Relaxed point defects in CuIn2Mg4AgAlLiS10 (C2)

Each is one defect in a periodic cell, named by the atoms that it adds and removes. Nearby atoms may have rearranged, and its site needn't be the most stable one. Unless it was free, the lattice is the bulk crystal's, which may come from another functional.

In in place of one Cu atom (Ag4Al4Cu3In9Li4Mg16S40, charge +1, atomic moments summing to 0.7 μB), relaxed in r2SCAN:
80
Lattice="11.2283 0 0.009 5.6037 0 11.4188 -2.8123 -13.7793 5.7049" pbc="T T T"
S 4.31 -1.331 1.381
S 9.666 -1.488 1.609
In 2.802 -5.564 2.853
In 8.42 -5.581 2.865
Mg 5.619 -2.792 2.867
Mg 11.243 -2.839 2.945
S -1.27 -9.604 4.153
S 4.312 -9.576 4.151
S 6.878 -6.977 4.196
S 1.256 -6.949 4.189
S 4.197 -4.144 4.322
S 12.582 -1.322 4.325
S 9.814 -4.194 4.366
S 6.885 -1.354 4.401
Cu 2.806 -13.775 5.707
Mg 0.077 -10.931 5.671
Mg 5.532 -10.929 5.741
Ag 2.807 -8.271 5.71
Ag 8.421 -8.309 5.714
Li 5.604 -5.574 5.68
Li 11.235 -5.576 5.741
Mg 2.803 -2.72 5.708
Mg 8.417 -2.734 5.712
S 9.951 -1.356 7.023
S 4.098 -12.401 7.067
S 7.022 -4.191 7.061
S 12.64 -4.145 7.103
S 4.258 -1.325 7.099
S -1.357 -12.282 7.169
S 9.962 -6.974 7.229
S 4.358 -6.946 7.224
S 1.295 -9.578 7.262
S 6.88 -9.604 7.261
Mg 5.595 -2.838 8.484
In 0.09 -13.768 8.623
Mg 2.795 -10.964 8.572
Mg 8.391 -10.922 8.63
Al 5.611 -8.255 8.567
Al 11.231 -8.26 8.575
In 2.807 -5.567 8.561
In 8.417 -5.58 8.559
Mg 11.22 -2.79 8.557
In 5.477 -13.693 8.681
S 7.171 -1.479 9.821
S 4.344 -9.603 9.862
S 9.958 -9.58 9.896
S 12.507 -6.963 9.909
S 6.867 -6.949 9.911
S 9.859 -4.193 10.02
S 4.197 -4.117 10.029
S 12.532 -1.329 10.042
S 1.516 -12.388 10.103
S 7.078 -12.402 10.071
Cu 8.425 -13.774 11.372
Mg 5.608 -10.972 11.415
Mg 11.22 -10.989 11.419
Ag 2.82 -8.308 11.411
Ag 8.393 -8.303 11.427
Li 11.221 -5.608 11.419
Li 5.606 -5.537 11.416
Mg 8.505 -2.78 11.433
Mg 13.934 -2.781 11.412
In 5.599 -0.104 11.416
Cu 2.786 -13.773 11.462
S 9.698 -12.389 12.727
S 4.137 -12.399 12.759
S 12.581 -4.196 12.823
S 7.012 -4.115 12.806
S 12.479 -9.579 12.944
S 9.937 -6.958 12.934
S 4.347 -6.948 12.924
S 6.87 -9.603 12.97
In 11.125 -13.767 14.206
In 5.737 -13.689 14.15
Mg 2.824 -10.917 14.197
Mg 8.42 -10.964 14.258
Al 5.604 -8.256 14.266
Al 11.21 -8.258 14.268
S 12.57 -12.274 15.655
S 7.119 -12.402 15.765

In in place of one Mg atom (Ag4Al4Cu4In9Li4Mg15S40, charge +1), loosely relaxed in r2SCAN:
80
Lattice="11.2283 0 0.009 5.6037 0 11.4188 -2.8123 -13.7793 5.7049" pbc="T T T"
S 4.277 -1.328 1.385
S 9.893 -1.295 1.372
In 8.381 -5.612 2.823
In 2.841 -5.61 2.891
Mg 5.615 -2.756 2.857
In 11.23 -2.756 2.862
S -1.28 -9.613 4.154
S 4.333 -9.617 4.161
S 1.252 -6.962 4.195
S 6.869 -6.972 4.203
S 9.805 -4.152 4.333
S 4.199 -4.126 4.318
S 6.95 -1.326 4.331
S 12.563 -1.293 4.353
Mg -0.005 -11 5.698
Mg 5.605 -11.005 5.707
Ag 2.804 -8.315 5.717
Ag 8.419 -8.324 5.724
Li 5.607 -5.553 5.712
Li 11.247 -5.576 5.74
Mg 2.812 -2.723 5.737
Mg 8.4 -2.673 5.744
Cu 5.618 -0.001 5.714
S -1.501 -12.406 7.049
S 4.112 -12.413 7.052
S 7.02 -4.142 7.092
S 12.621 -4.134 7.111
S 4.273 -1.321 7.08
S 9.892 -1.326 7.104
S 4.346 -6.958 7.224
S 9.957 -6.962 7.23
S 1.261 -9.616 7.253
S 6.873 -9.619 7.258
In 0.027 -13.688 8.524
Mg 5.608 -2.762 8.547
In 5.573 -13.686 8.598
Mg 2.799 -10.982 8.56
Mg 8.414 -10.979 8.566
Al 5.607 -8.276 8.563
Al 11.223 -8.276 8.57
In 2.8 -5.57 8.561
In 8.415 -5.566 8.566
Mg 11.219 -2.763 8.584
S 4.337 -9.616 9.869
S 9.954 -9.618 9.874
S 6.875 -6.962 9.903
S 12.487 -6.959 9.91
S 4.204 -4.132 10.022
S 9.806 -4.14 10.043
S 6.935 -1.325 10.028
S 1.488 -12.415 10.071
S 7.102 -12.408 10.076
S 12.554 -1.32 10.05
Mg 5.604 -11 11.424
Mg 11.223 -11.004 11.422
Ag 2.799 -8.315 11.411
Ag 8.412 -8.321 11.414
Li 5.579 -5.571 11.384
Li 11.223 -5.551 11.416
Mg 8.426 -2.67 11.391
Mg 14.013 -2.719 11.397
Cu 11.21 -0.001 11.421
Cu 8.394 -13.759 11.451
S 4.118 -12.413 12.76
S 9.738 -12.415 12.765
S 7.024 -4.151 12.799
S 12.63 -4.127 12.813
S 4.349 -6.956 12.927
S 9.962 -6.966 12.928
S 6.881 -9.616 12.968
S 12.496 -9.618 12.971
In 5.603 -13.721 14.272
In 11.216 -13.74 14.276
Mg 2.796 -11.002 14.269
Mg 8.41 -11.003 14.273
Al 5.602 -8.288 14.269
Al 11.216 -8.293 14.274
S 7.088 -12.412 15.782
S 12.698 -12.415 15.785
Cu 2.811 -13.757 17.097

In in place of one Mg atom (Ag4Al4Cu4In9Li4Mg15S40, charge -1), loosely relaxed in r2SCAN:
80
Lattice="11.2283 0 0.009 5.6037 0 11.4188 -2.8123 -13.7793 5.7049" pbc="T T T"
S 9.703 -1.07 1.199
S 4.307 -1.301 1.388
In 2.904 -5.598 2.777
In 11.128 -3.008 2.799
Mg 5.613 -2.753 2.858
In 8.363 -5.579 2.962
S 4.313 -9.655 4.164
S -1.251 -9.591 4.164
S 6.812 -7.057 4.218
S 1.309 -6.929 4.153
S 4.236 -4.156 4.307
S 6.924 -1.297 4.321
S 12.682 -1.197 4.442
S 9.485 -4.474 4.8
Mg -0.001 -10.997 5.713
Mg 5.596 -11.034 5.703
Ag 2.813 -8.29 5.695
Ag 8.426 -8.311 5.731
Li 5.623 -5.561 5.724
Mg 2.88 -2.668 5.689
Li 11.27 -5.65 5.795
Mg 8.267 -2.708 5.795
S 4.029 -12.329 7.045
S 12.703 -4.141 7.048
S 9.848 -1.304 7.036
S -1.461 -12.398 7.063
S 4.305 -1.302 7.145
S 6.878 -9.655 7.247
S 1.253 -9.575 7.247
S 4.342 -6.965 7.232
S 6.868 -4.097 7.235
S 9.94 -6.995 7.283
Mg 11.268 -2.724 8.425
In 5.536 -13.666 8.531
Al 5.626 -8.291 8.539
In 0.034 -13.709 8.591
Mg 8.418 -11.016 8.566
Mg 2.788 -10.908 8.571
Al 11.206 -8.288 8.604
In 2.812 -5.546 8.574
In 8.41 -5.51 8.555
Mg 5.551 -2.713 8.711
S 9.952 -9.653 9.892
S 4.349 -9.583 9.883
S 6.893 -6.99 9.856
S 12.495 -6.964 9.911
S 9.943 -4.106 9.899
S 12.508 -1.301 9.982
S 1.54 -12.358 10.076
S 7.067 -12.399 10.059
S 4.141 -4.133 10.11
S 6.98 -1.298 10.1
Mg 8.56 -2.709 11.343
Cu 2.796 -13.772 11.432
Cu 8.398 -13.75 11.414
Mg 5.611 -10.999 11.415
Mg 11.226 -11.041 11.43
Ag 2.813 -8.272 11.436
Ag 8.407 -8.305 11.407
Li 5.598 -5.632 11.373
Li 11.22 -5.545 11.413
Mg 13.941 -2.652 11.445
S 7.358 -4.439 12.418
S 4.139 -12.408 12.763
S 9.707 -12.376 12.789
S 12.616 -4.149 12.848
S 12.526 -9.654 12.947
S 10.039 -7.055 12.904
S 6.859 -9.592 12.96
S 4.315 -6.921 12.981
In 5.603 -13.747 14.27
In 11.21 -13.701 14.275
Mg 2.845 -10.973 14.25
Mg 8.371 -10.985 14.272
Al 11.228 -8.368 14.27
Al 5.61 -8.239 14.276
S 12.715 -12.344 15.729
S 7.067 -12.401 15.77
Cu 8.404 -13.764 17.108
Cu 2.808 -13.698 17.082

Mg in place of one Li atom (Ag9Al9Cu9In18Li8Mg37S90, charge +1), relaxed in r2SCAN:
180
Lattice="-0.0158 0 17.1214 -8.4265 13.7793 5.7004 -8.4265 -13.7793 5.7004" pbc="T T T"
S -1.333 -1.319 1.381
In -2.814 0.055 2.859
S -4.351 -6.976 4.194
S -4.083 4.158 4.152
S -4.282 -1.324 4.323
S -1.318 1.368 4.358
Cu -8.426 -13.774 5.702
Ag -8.425 -8.316 5.7
Li -5.624 -5.558 5.707
Mg -8.425 -2.7 5.701
Mg -2.817 -2.689 5.718
Cu -5.62 -0.003 5.701
Mg -8.426 2.743 5.701
Mg -2.808 2.764 5.708
Ag -5.583 5.438 5.726
Mg -8.425 8.201 5.701
S -4.3 1.364 7.047
S -9.829 -4.136 7.086
S -4.215 -4.136 7.087
S -6.954 -1.323 7.079
S -1.338 -1.32 7.085
S -9.917 1.363 7.052
S -7.006 9.636 7.092
S -9.964 -9.617 7.248
S -6.887 -6.965 7.22
S -7.153 4.16 7.24
S -9.723 6.804 7.234
Mg -11.218 -2.746 8.548
Mg -8.426 -10.994 8.554
Al -11.228 -8.281 8.555
Al -5.622 -8.277 8.559
In -8.424 -5.555 8.553
Mg -5.623 -2.758 8.553
In -8.424 0.038 8.556
In -2.815 0.044 8.559
Mg -11.236 2.771 8.556
Mg -5.612 2.771 8.557
Al -8.404 5.474 8.569
In -5.574 8.184 8.598
In -11.286 8.261 8.589
Mg -8.447 11.051 8.574
S -6.892 -9.618 9.862
S -9.97 -6.963 9.887
S -4.357 -6.959 9.896
S -9.703 4.169 9.856
S -4.089 4.165 9.861
S -7.17 6.817 9.895
S -12.632 -4.128 10.028
S -7.028 -4.132 10.021
S -9.902 -1.321 10.033
S -4.294 -1.321 10.028
S -9.833 9.646 10.023
S -12.556 1.364 10.064
S -6.944 1.372 10.06
S -1.33 1.364 10.069
Ag -8.429 -8.316 11.403
Li -11.219 -5.555 11.405
Li -5.629 -5.555 11.407
Mg -14.023 -2.665 11.383
Mg -8.43 -2.699 11.407
Mg -2.817 -2.689 11.399
Cu -11.239 -0.004 11.412
Cu -5.628 0.001 11.407
Cu -0.014 -0.002 11.417
Mg -14.046 2.77 11.406
Mg -8.433 2.763 11.413
Mg -2.817 2.767 11.412
Ag -11.235 5.462 11.421
Ag -5.618 5.456 11.421
Li -8.432 8.226 11.422
Cu -8.43 13.777 11.405
S -15.535 1.368 12.749
S -9.831 -4.134 12.797
S -4.221 -4.122 12.798
S -12.577 -1.325 12.794
S -6.961 -1.321 12.785
S -1.352 -1.326 12.798
S -9.925 1.368 12.757
S -4.312 1.369 12.754
S -7.026 9.647 12.796
S -12.489 -6.966 12.917
S -6.889 -6.964 12.926
S -9.699 6.819 12.926
S -9.961 -9.621 12.952
S -12.776 4.161 12.955
S -7.167 4.165 12.955
Mg -8.434 -11.009 14.262
Al -11.224 -8.291 14.265
Al -5.643 -8.293 14.262
In -8.433 -5.562 14.263
Mg -5.642 -2.75 14.266
Mg -11.224 -2.749 14.259
In -8.433 0.046 14.262
In -14.045 0.06 14.262
In -2.824 0.059 14.262
Mg -11.239 2.785 14.263
Mg -5.629 2.785 14.261
Al -8.434 5.504 14.262
In -11.243 8.225 14.26
In -5.624 8.224 14.264
Mg -8.435 11.024 14.26
S -6.906 -9.624 15.573
S -9.977 -6.964 15.6
S -4.377 -6.967 15.606
S -9.702 4.165 15.57
S -4.092 4.161 15.568
S -7.169 6.82 15.598
S -12.646 -4.122 15.728
S -7.036 -4.134 15.729
S -15.516 -1.326 15.727
S -9.906 -1.32 15.74
S -4.29 -1.326 15.732
S -9.843 9.649 15.727
S -12.557 1.371 15.77
S -6.943 1.368 15.767
S -1.333 1.367 15.775
Ag -8.439 -8.319 17.119
Li -11.238 -5.555 17.118
Li -5.647 -5.556 17.118
Mg -14.052 -2.69 17.126
Mg -8.438 -2.7 17.118
Mg -2.844 -2.664 17.144
Cu -11.241 0.002 17.116
Cu -5.629 -0.003 17.113
Mg -14.051 2.769 17.112
Mg -8.435 2.763 17.111
Mg -2.822 2.771 17.118
Ag -11.25 5.456 17.105
Ag -5.633 5.46 17.103
Li -8.436 8.227 17.101
S -9.841 -4.132 18.503
S -4.237 -4.128 18.497
S -12.573 -1.321 18.495
S -6.966 -1.32 18.491
S -15.538 1.364 18.453
S -9.924 1.371 18.464
S -4.311 1.365 18.459
S -7.037 9.647 18.502
S -12.51 -6.96 18.629
S -6.897 -6.965 18.634
S -9.696 6.818 18.629
S -9.976 -9.62 18.661
S -12.778 4.165 18.664
S -7.166 4.17 18.668
In -11.292 8.184 19.927
In -5.583 8.262 19.934
Mg -8.442 -10.997 19.968
Al -11.244 -8.279 19.965
Al -5.64 -8.285 19.966
In -8.442 -5.556 19.969
Mg -11.245 -2.758 19.972
Mg -5.649 -2.744 19.976
In -14.054 0.042 19.964
In -8.443 0.038 19.968
Mg -11.256 2.77 19.966
Mg -5.631 2.771 19.967
Al -8.464 5.474 19.956
Mg -8.421 11.051 19.952
S -6.905 -9.619 21.275
S -9.979 -6.966 21.304
S -9.716 4.16 21.285
S -7.143 6.804 21.29
S -12.654 -4.136 21.437
S -7.037 -4.137 21.436
S -15.532 -1.322 21.437
S -9.913 -1.324 21.445
S -9.861 9.637 21.434
S -12.567 1.362 21.475
S -6.951 1.365 21.471
Li -11.242 -5.557 22.814
Mg -14.053 -2.688 22.806
Cu -11.248 -0.004 22.823
Mg -14.059 2.759 22.816
Ag -11.283 5.44 22.803
S -12.586 -1.326 24.202
S -15.55 1.365 24.166
S -12.517 -6.973 24.327
S -12.784 4.155 24.37
In -14.053 0.054 25.666
S -15.535 -1.32 27.146

Al in place of one Mg atom (Ag9Al10Cu9In18Li9Mg35S90, charge +1), relaxed in r2SCAN:
180
Lattice="-0.0158 0 17.1214 -8.4265 13.7793 5.7004 -8.4265 -13.7793 5.7004" pbc="T T T"
S -1.245 -1.388 1.469
In -2.81 0.064 2.901
S -4.314 -6.928 4.175
S -4.084 4.164 4.154
S -4.278 -1.335 4.326
S -1.306 1.38 4.366
Ag -8.427 -8.299 5.706
Li -5.617 -5.542 5.693
Mg -2.785 -2.663 5.71
Cu -5.622 -0.004 5.699
Cu -0.025 -0.022 5.7
Mg -8.422 2.759 5.697
Mg -2.82 2.782 5.715
Ag -5.623 5.466 5.697
S -9.913 1.365 7.047
S -4.299 1.361 7.047
S -9.846 -4.122 7.098
S -4.173 -4.133 7.055
S -6.958 -1.326 7.071
S -1.331 -1.324 7.103
S -9.97 -9.605 7.246
S -6.885 -6.944 7.215
S -7.152 4.159 7.25
S -9.665 6.821 7.2
S -7.114 9.761 7.207
Mg -5.611 -2.763 8.531
Mg -11.238 2.777 8.547
In -11.227 8.221 8.486
Mg -8.432 -10.962 8.554
Al -11.24 -8.265 8.556
Al -5.624 -8.26 8.553
In -8.434 -5.544 8.555
Mg -11.251 -2.758 8.578
In -8.429 0.035 8.556
In -2.822 0.05 8.571
Mg -5.623 2.77 8.559
Al -8.43 5.481 8.553
In -5.633 8.219 8.622
Al -8.429 11.059 8.554
S -6.895 -9.601 9.86
S -4.359 -6.95 9.895
S -9.979 -6.948 9.893
S -9.708 4.161 9.859
S -4.099 4.167 9.862
S -7.193 6.817 9.907
S -9.743 9.761 9.902
S -7.019 -4.124 10.012
S -9.903 -1.326 10.038
S -4.299 -1.327 10.026
S -12.688 -4.132 10.051
S -12.562 1.368 10.061
S -6.947 1.363 10.065
S -1.329 1.376 10.063
Ag -8.435 -8.303 11.406
Li -11.248 -5.546 11.412
Li -5.63 -5.545 11.415
Mg -14.076 -2.662 11.396
Mg -8.419 -2.696 11.412
Mg -2.834 -2.694 11.419
Cu -16.835 -0.023 11.41
Cu -11.24 0 11.406
Cu -5.627 -0.005 11.416
Mg -14.043 2.787 11.393
Mg -8.438 2.761 11.41
Mg -2.817 2.776 11.415
Ag -11.237 5.472 11.41
Ag -5.628 5.458 11.419
Li -8.427 8.248 11.412
S -15.557 1.384 12.74
S -9.836 -4.128 12.794
S -4.227 -4.126 12.812
S -12.586 -1.33 12.779
S -6.953 -1.323 12.803
S -1.352 -1.314 12.784
S -9.929 1.364 12.762
S -4.306 1.367 12.76
S -7.045 9.649 12.812
S -6.899 -6.954 12.93
S -12.547 -6.932 12.933
S -9.697 6.835 12.915
S -9.984 -9.593 12.951
S -12.779 4.171 12.953
S -7.167 4.159 12.955
Mg -8.445 -10.993 14.243
In -14.054 0.066 14.207
Al -11.257 -8.263 14.266
Al -5.635 -8.272 14.265
In -8.438 -5.55 14.268
Mg -11.229 -2.749 14.257
Mg -5.623 -2.75 14.29
In -8.43 0.048 14.268
In -2.818 0.049 14.267
Mg -11.251 2.781 14.261
Mg -5.626 2.784 14.265
Al -8.439 5.503 14.253
In -11.234 8.226 14.269
In -5.627 8.217 14.273
Mg -8.437 11.024 14.296
S -6.912 -9.617 15.558
S -9.991 -6.952 15.602
S -4.366 -6.957 15.605
S -15.614 -1.39 15.641
S -9.714 4.166 15.56
S -4.092 4.162 15.575
S -7.176 6.813 15.597
S -12.665 -4.102 15.733
S -7.042 -4.124 15.737
S -9.917 -1.315 15.736
S -9.848 9.647 15.746
S -4.265 -1.322 15.768
S -12.6 1.348 15.759
S -1.326 1.347 15.799
S -6.943 1.375 15.776
Cu -8.44 -13.767 17.116
Ag -8.441 -8.313 17.119
Li -11.255 -5.546 17.119
Li -5.632 -5.543 17.116
Mg -14.089 -2.71 17.127
Mg -8.449 -2.692 17.118
Mg -2.785 -2.713 17.107
Cu -11.258 0.005 17.11
Cu -5.63 0.002 17.116
Mg -14.065 2.781 17.112
Mg -8.437 2.78 17.113
Mg -2.816 2.773 17.118
Ag -11.248 5.467 17.11
Ag -5.629 5.466 17.119
Li -8.439 8.218 17.116
S -15.554 1.351 18.429
S -9.852 -4.125 18.499
S -4.214 -4.102 18.497
S -12.615 -1.316 18.468
S -6.97 -1.316 18.491
S -4.282 1.341 18.468
S -9.939 1.377 18.451
S -7.031 9.648 18.489
S -12.517 -6.962 18.63
S -6.895 -6.947 18.632
S -9.703 6.814 18.634
S -9.97 -9.621 18.674
S -12.79 4.17 18.656
S -7.162 4.165 18.67
Mg -8.442 11.024 19.939
Mg -8.434 -10.994 19.988
Al -11.246 -8.276 19.97
Al -5.624 -8.257 19.965
In -8.451 -5.548 19.966
Mg -11.263 -2.744 19.951
Mg -5.655 -2.749 19.969
In -14.063 0.056 19.967
In -8.453 0.051 19.96
Mg -11.251 2.792 19.961
Mg -5.627 2.775 19.965
Al -8.439 5.501 19.976
In -11.251 8.216 19.961
In -5.641 8.224 19.961
S -6.896 -9.59 21.278
S -9.985 -6.957 21.305
S -9.71 4.16 21.278
S -7.178 6.829 21.314
S -12.656 -4.124 21.425
S -7.048 -4.125 21.435
S -15.526 -1.311 21.448
S -9.929 -1.316 21.431
S -9.83 9.645 21.423
S -12.572 1.376 21.47
S -6.95 1.363 21.465
Li -11.25 -5.545 22.819
Mg -14.048 -2.691 22.819
Mg -8.461 -2.692 22.819
Cu -11.253 0.004 22.818
Mg -14.061 2.783 22.816
Ag -11.249 5.468 22.811
Li -8.445 8.246 22.814
S -12.581 -1.32 24.207
S -15.55 1.38 24.165
S -12.518 -6.954 24.334
S -12.78 4.176 24.368
In -14.057 0.057 25.66
S -15.546 -1.322 27.126

Li in place of one Mg atom (Ag9Al9Cu9In18Li10Mg35S90, charge -1), relaxed in r2SCAN:
180
Lattice="-0.0158 0 17.1214 -8.4265 13.7793 5.7004 -8.4265 -13.7793 5.7004" pbc="T T T"
S -1.342 -1.323 1.377
In -2.767 0.088 2.881
S -4.351 -6.96 4.185
S -4.092 4.168 4.161
S -4.281 -1.322 4.315
S -1.304 1.377 4.362
Li -5.619 -5.552 5.705
Mg -8.426 -2.703 5.704
Mg -2.814 -2.686 5.698
Cu -5.613 -0.001 5.698
Cu -0.027 0 5.695
Mg -2.787 2.752 5.671
Ag -5.62 5.466 5.697
Ag -8.446 -8.335 5.752
S -9.916 1.371 7.046
S -4.301 1.373 7.048
S -9.826 -4.133 7.09
S -4.21 -4.127 7.088
S -6.955 -1.32 7.079
S -1.34 -1.333 7.096
S -7.026 9.651 7.088
S -6.87 -6.954 7.222
S -7.158 4.164 7.249
S -9.696 6.819 7.216
S -9.961 -9.631 7.272
Al -11.219 -8.305 8.529
In -2.816 0.045 8.55
Li -8.433 -11.004 8.556
Al -5.64 -8.305 8.579
In -8.43 -5.581 8.555
Mg -11.235 -2.76 8.553
Mg -5.626 -2.761 8.554
In -8.43 0.042 8.554
Mg -11.241 2.782 8.555
Mg -5.618 2.781 8.551
Al -8.43 5.503 8.552
In -11.239 8.23 8.552
In -5.622 8.231 8.553
Mg -8.43 11.044 8.554
S -6.899 -9.633 9.834
S -9.988 -6.956 9.888
S -4.351 -6.96 9.894
S -9.701 4.165 9.857
S -4.087 4.162 9.863
S -7.163 6.818 9.889
S -12.649 -4.125 10.02
S -7.035 -4.133 10.018
S -9.906 -1.319 10.028
S -4.292 -1.324 10.027
S -9.835 9.649 10.017
S -12.559 1.375 10.058
S -6.944 1.372 10.059
S -1.327 1.371 10.059
Ag -8.412 -8.345 11.356
Li -11.241 -5.552 11.401
Li -5.63 -5.561 11.404
Mg -14.046 -2.684 11.409
Mg -8.435 -2.701 11.403
Mg -2.82 -2.697 11.407
Cu -16.829 0.008 11.416
Cu -11.248 0.001 11.41
Cu -5.626 0 11.407
Cu -0.012 0.001 11.413
Mg -14.073 2.753 11.436
Mg -8.434 2.769 11.409
Mg -2.814 2.766 11.412
Ag -11.241 5.464 11.409
Ag -5.624 5.464 11.408
Li -8.429 8.229 11.405
S -15.556 1.378 12.745
S -9.838 -4.129 12.797
S -4.224 -4.133 12.793
S -12.578 -1.322 12.792
S -6.963 -1.323 12.785
S -1.351 -1.324 12.79
S -9.924 1.372 12.754
S -4.308 1.368 12.755
S -7.021 9.649 12.795
S -9.97 -9.608 12.944
S -12.509 -6.959 12.922
S -6.899 -6.969 12.921
S -12.768 4.168 12.947
S -9.692 6.822 12.922
S -7.16 4.161 12.957
Mg -8.437 -10.996 14.24
In -14.093 0.089 14.225
Al -11.239 -8.282 14.251
Al -5.631 -8.283 14.255
In -8.434 -5.561 14.255
Mg -5.629 -2.756 14.26
Mg -11.251 -2.747 14.257
In -8.438 0.047 14.259
In -2.816 0.052 14.272
Mg -11.261 2.78 14.263
Mg -5.621 2.782 14.267
Al -8.436 5.501 14.259
In -11.248 8.219 14.259
In -5.626 8.223 14.263
Mg -8.434 11.02 14.266
S -6.904 -9.62 15.564
S -9.978 -6.964 15.594
S -4.366 -6.964 15.595
S -9.706 4.16 15.563
S -4.088 4.154 15.573
S -7.167 6.813 15.597
S -12.644 -4.135 15.728
S -7.035 -4.133 15.726
S -15.517 -1.323 15.729
S -9.905 -1.325 15.734
S -4.299 -1.326 15.733
S -9.842 9.642 15.728
S -12.566 1.358 15.763
S -6.948 1.367 15.768
S -1.335 1.363 15.78
Ag -8.439 -8.318 17.117
Li -11.242 -5.559 17.113
Li -5.634 -5.559 17.114
Mg -14.051 -2.688 17.1
Mg -8.438 -2.7 17.113
Mg -2.825 -2.686 17.128
Cu -11.247 -0.003 17.108
Cu -5.628 -0.002 17.119
Mg -14.076 2.787 17.068
Mg -8.437 2.769 17.115
Ag -11.25 5.459 17.112
Ag -5.624 5.462 17.119
Li -8.437 8.22 17.113
Mg -2.798 2.787 17.161
S -15.542 1.363 18.447
S -9.841 -4.133 18.501
S -4.231 -4.136 18.499
S -12.577 -1.325 18.494
S -6.969 -1.326 18.492
S -9.927 1.366 18.46
S -4.31 1.357 18.465
S -7.033 9.642 18.499
S -12.51 -6.965 18.631
S -6.897 -6.963 18.634
S -9.707 6.814 18.631
S -9.972 -9.621 18.666
S -12.788 4.154 18.657
S -7.168 4.161 18.667
Mg -8.437 -10.997 19.989
Al -11.245 -8.283 19.974
Al -5.637 -8.282 19.977
In -8.443 -5.56 19.972
Mg -11.247 -2.755 19.967
Mg -5.624 -2.748 19.971
In -8.437 0.046 19.969
In -14.06 0.052 19.955
Mg -11.253 2.782 19.962
Mg -5.614 2.779 19.966
Al -8.439 5.502 19.97
In -11.25 8.224 19.963
In -5.625 8.22 19.969
Mg -8.441 11.02 19.961
S -6.906 -9.607 21.285
S -9.978 -6.968 21.306
S -9.716 4.162 21.272
S -7.182 6.825 21.306
S -12.652 -4.132 21.433
S -7.038 -4.129 21.43
S -15.524 -1.324 21.438
S -9.912 -1.324 21.444
S -9.855 9.651 21.432
S -12.568 1.369 21.472
S -6.952 1.371 21.474
Li -11.246 -5.559 22.823
Mg -14.055 -2.696 22.82
Cu -11.25 0 22.82
Mg -14.062 2.767 22.817
Mg -8.441 2.769 22.819
Ag -11.254 5.468 22.819
Li -8.447 8.232 22.821
S -12.583 -1.323 24.201
S -15.549 1.369 24.169
S -12.521 -6.959 24.335
S -12.789 4.163 24.365
In -14.059 0.046 25.68
S -15.537 -1.333 27.133
